Relaxed crystal structures

SrCu2GeS4 (I-42m), relaxed in r2SCAN:
{"group": "I-42m", "cell": {"a": 6.268, "c": 8.305}, "sites": [["Sr", "2a", 0, 0, 0], ["Ge", "2b", 0, 0, 0.5], ["Cu", "4d", 0, 0.5, 0.25], ["S", "8i", 0.2009, 0.2009, 0.3409]]}

PbCu2SiS4 (I-42m), relaxed in r2SCAN:
{"group": "I-42m", "cell": {"a": 6.045, "c": 8.789}, "sites": [["Pb", "2a", 0, 0, 0], ["Si", "2b", 0, 0, 0.5], ["Cu", "4d", 0, 0.5, 0.25], ["S", "8i", 0.1981, 0.1981, 0.3528]]}

NaCu2SbS4 (I-42m), relaxed in r2SCAN:
{"group": "I-42m", "cell": {"a": 5.807, "c": 10.273}, "sites": [["Na", "2a", 0, 0, 0], ["Sb", "2b", 0, 0, 0.5], ["Cu", "4d", 0, 0.5, 0.25], ["S", "8i", 0.2278, 0.2278, 0.3549]]}

LaBiCu2S4 (Pc), relaxed in r2SCAN:
{"group": "Pc", "cell": {"a": 6.554, "b": 7.266, "c": 6.916, "beta": 97}, "sites": [["La", "2a", 0.307, 0.8071, 0.2], ["Bi", "2a", 0.6798, 0.6924, 0.7929], ["Cu", "2a", 0.074, 0.4064, 0.066], ["Cu", "2a", 0.9215, 0.0934, 0.9505], ["S", "2a", 0.0841, 0.1357, 0.2846], ["S", "2a", 0.911, 0.3721, 0.7468], ["S", "2a", 0.5877, 0.0271, 0.0037], ["S", "2a", 0.4134, 0.4706, 0.011]]}

SrCu2ThS4 (Pc), relaxed in r2SCAN:
{"group": "Pc", "cell": {"a": 6.634, "b": 7.243, "c": 6.884, "beta": 97.74}, "sites": [["Sr", "2a", 0.303, 0.8079, 0.2], ["Th", "2a", 0.6857, 0.6985, 0.8056], ["Cu", "2a", 0.0745, 0.4088, 0.0475], ["Cu", "2a", 0.9195, 0.0891, 0.949], ["S", "2a", 0.0678, 0.1415, 0.2736], ["S", "2a", 0.9018, 0.3756, 0.7185], ["S", "2a", 0.5947, 0.0201, 0.0024], ["S", "2a", 0.4162, 0.4742, 0.007]]}

BaCu2ZrS4 (Pc), relaxed in r2SCAN:
{"group": "Pc", "cell": {"a": 6.793, "b": 7.338, "c": 6.852, "beta": 99.67}, "sites": [["Ba", "2a", 0.303, 0.8244, 0.2], ["Zr", "2a", 0.7178, 0.6356, 0.8966], ["Cu", "2a", 0.1331, 0.3837, 0.1006], ["Cu", "2a", 0.8952, 0.1007, 0.9586], ["S", "2a", 0.0163, 0.1593, 0.2852], ["S", "2a", 0.929, 0.3823, 0.7633], ["S", "2a", 0.6029, -0.0627, -0.0571], ["S", "2a", 0.4661, 0.4419, 0.0792]]}

BaCu2SnS4 (Ama2), relaxed in r2SCAN:
{"group": "Ama2", "cell": {"a": 10.57, "b": 10.978, "c": 6.467}, "sites": [["Ba", "4a", 0, 0, 0], ["Sn", "4b", 0.25, 0.1467, 0.4196], ["Cu", "8c", 0.1239, 0.2869, 0.9206], ["S", "4b", 0.25, 0.94, 0.2805], ["S", "4b", 0.25, 0.1228, 0.7892], ["S", "8c", 0.071, 0.2489, 0.2618]]}

BaPbCu2S4 (Ama2), relaxed in r2SCAN:
{"group": "Ama2", "cell": {"a": 10.744, "b": 11.011, "c": 6.569}, "sites": [["Ba", "4a", 0, 0, 0], ["Pb", "4b", 0.25, 0.1515, 0.4112], ["Cu", "8c", 0.1236, 0.2809, 0.9041], ["S", "4b", 0.25, 0.9319, 0.2689], ["S", "4b", 0.25, 0.1191, 0.7979], ["S", "8c", 0.064, 0.2571, 0.2378]]}

LaBiCu2S4 (P21), relaxed in r2SCAN:
{"group": "P2_1", "cell": {"a": 6.589, "b": 7.344, "c": 6.928, "beta": 95.96}, "sites": [["La", "2a", 0.3054, 0.05, 0.9426], ["Bi", "2a", 0.6522, 0.8982, 0.5322], ["Cu", "2a", 0.0747, 0.646, 0.8005], ["Cu", "2a", 0.9372, 0.3218, 0.7021], ["S", "2a", 0.0832, 0.3793, 0.0168], ["S", "2a", 0.9005, 0.619, 0.4848], ["S", "2a", 0.5989, 0.2702, 0.7499], ["S", "2a", 0.4122, 0.7159, 0.7572]]}

TlCu2InS4 (I-4), relaxed in r2SCAN:
{"group": "I-4", "cell": {"a": 5.572, "c": 11.206}, "sites": [["Cu", "2a", 0, 0, 0], ["Cu", "2c", 0, 0.5, 0.25], ["In", "2d", 0, 0.5, 0.75], ["Tl", "2b", 0, 0, 0.5], ["S", "8g", 0.2125, 0.2424, 0.1282]]}

Cu2ScInS4 (I-42m), relaxed in r2SCAN:
{"group": "I-42m", "cell": {"a": 5.586, "c": 10.786}, "sites": [["In", "2a", 0, 0, 0], ["Sc", "2b", 0, 0, 0.5], ["Cu", "4d", 0, 0.5, 0.25], ["S", "8i", 0.2515, 0.2515, 0.1373]]}
